Relaxed crystal structures

Bi7AlTi16O44 (P1), relaxed in r2SCANh:
{"group": "P1", "cell": {"a": 9.225, "b": 9.334, "c": 10.785, "alpha": 107.52, "beta": 106.44, "gamma": 71.67}, "sites": [["Al", "1a", 0.9269, 0.2061, 0.3771], ["Bi", "1a", 0.0562, 0.837, 0.6998], ["Bi", "1a", 0.2186, 0.4386, 0.5828], ["Bi", "1a", 0.3208, 0.0835, 0.9483], ["Bi", "1a", 0.4661, 0.6871, 0.8273], ["Bi", "1a", 0.5452, 0.3406, 0.1921], ["Bi", "1a", 0.744, 0.9561, 0.0982], ["Bi", "1a", 0.815, 0.561, 0.4], ["Ti", "1a", 0.2656, 0.0292, 0.5563], ["Ti", "1a", 0.7335, 0.9773, 0.4483], ["Ti", "1a", 0.644, 0.3285, 0.5434], ["Ti", "1a", 0.3593, 0.6755, 0.4575], ["Ti", "1a", 0.5168, 0.2779, 0.8103], ["Ti", "1a", 0.9845, 0.2174, 0.693], ["Ti", "1a", 0.8985, 0.5756, 0.7809], ["Ti", "1a", 0.5995, 0.9254, 0.7121], ["Ti", "1a", 0.7714, 0.5288, 0.0526], ["Ti", "1a", 0.229, 0.474, 0.9414], ["Ti", "1a", 0.1448, 0.822, 0.0416], ["Ti", "1a", 0.8512, 0.1766, 0.9599], ["Ti", "1a", 0.0299, 0.7724, 0.316], ["Ti", "1a", 0.4839, 0.7246, 0.1843], ["Ti", "1a", 0.4045, 0.0739, 0.2915], ["Ti", "1a", 0.1026, 0.412, 0.2091], ["O", "1a", -0.0152, -0.0077, 0.0027], ["O", "1a", 0.1525, 0.0248, 0.6902], ["O", "1a", 0.873, 1.0167, 0.307], ["O", "1a", 0.3287, 0.072, 0.4263], ["O", "1a", 0.6743, 0.9388, 0.5755], ["O", "1a", 0.7439, 0.3449, 0.3933], ["O", "1a", 0.2479, 0.6734, 0.6214], ["O", "1a", 0.4346, 0.8363, 0.5933], ["O", "1a", 0.5694, 0.1658, 0.3999], ["O", "1a", 0.8252, 0.1378, 0.5595], ["O", "1a", 0.1821, 0.8631, 0.4318], ["O", "1a", 0.26, 0.244, 0.2394], ["O", "1a", 0.4152, 0.2945, 0.9606], ["O", "1a", 0.0716, 0.1953, 0.5287], ["O", "1a", 0.5533, 0.3103, 0.6639], ["O", "1a", 0.939, 0.163, 0.825], ["O", "1a", 0.9962, 0.5707, 0.6215], ["O", "1a", 0.5057, 0.9182, 0.8653], ["O", "1a", 0.6802, 0.0884, 0.842], ["O", "1a", 0.8103, 0.4129, 0.6672], ["O", "1a", 0.0875, 0.3712, 0.8013], ["O", "1a", 0.4044, 0.123, 0.6999], ["O", "1a", 0.4897, 0.4989, 0.504], ["O", "1a", 0.6544, 0.5228, 0.1897], ["O", "1a", 0.3349, 0.4625, 0.7944], ["O", "1a", 0.8296, 0.5803, 0.9287], ["O", "1a", 0.1755, 0.4375, 0.0786], ["O", "1a", 0.2531, 0.8362, 0.8867], ["O", "1a", 0.7437, 0.1877, 0.1154], ["O", "1a", 0.9377, 0.3379, 0.0782], ["O", "1a", 0.0706, 0.6625, 0.8956], ["O", "1a", 0.3312, 0.6285, 0.0566], ["O", "1a", 0.6703, 0.3735, 0.9324], ["O", "1a", 0.7485, 0.7489, 0.7437], ["O", "1a", 0.9181, 0.8145, 0.4546], ["O", "1a", 0.5838, 0.7041, 0.0399], ["O", "1a", 0.0563, 0.7932, 0.1586], ["O", "1a", 0.4466, 0.673, 0.3278], ["O", "1a", 0.5056, 0.0779, 0.1293], ["O", "1a", -0.0053, 0.3595, 0.3427], ["O", "1a", 0.1812, 0.581, 0.3474], ["O", "1a", 0.314, 0.9107, 0.1602], ["O", "1a", 0.5978, 0.8763, 0.2967], ["O", "1a", 0.905, 0.6147, 0.2177]]}
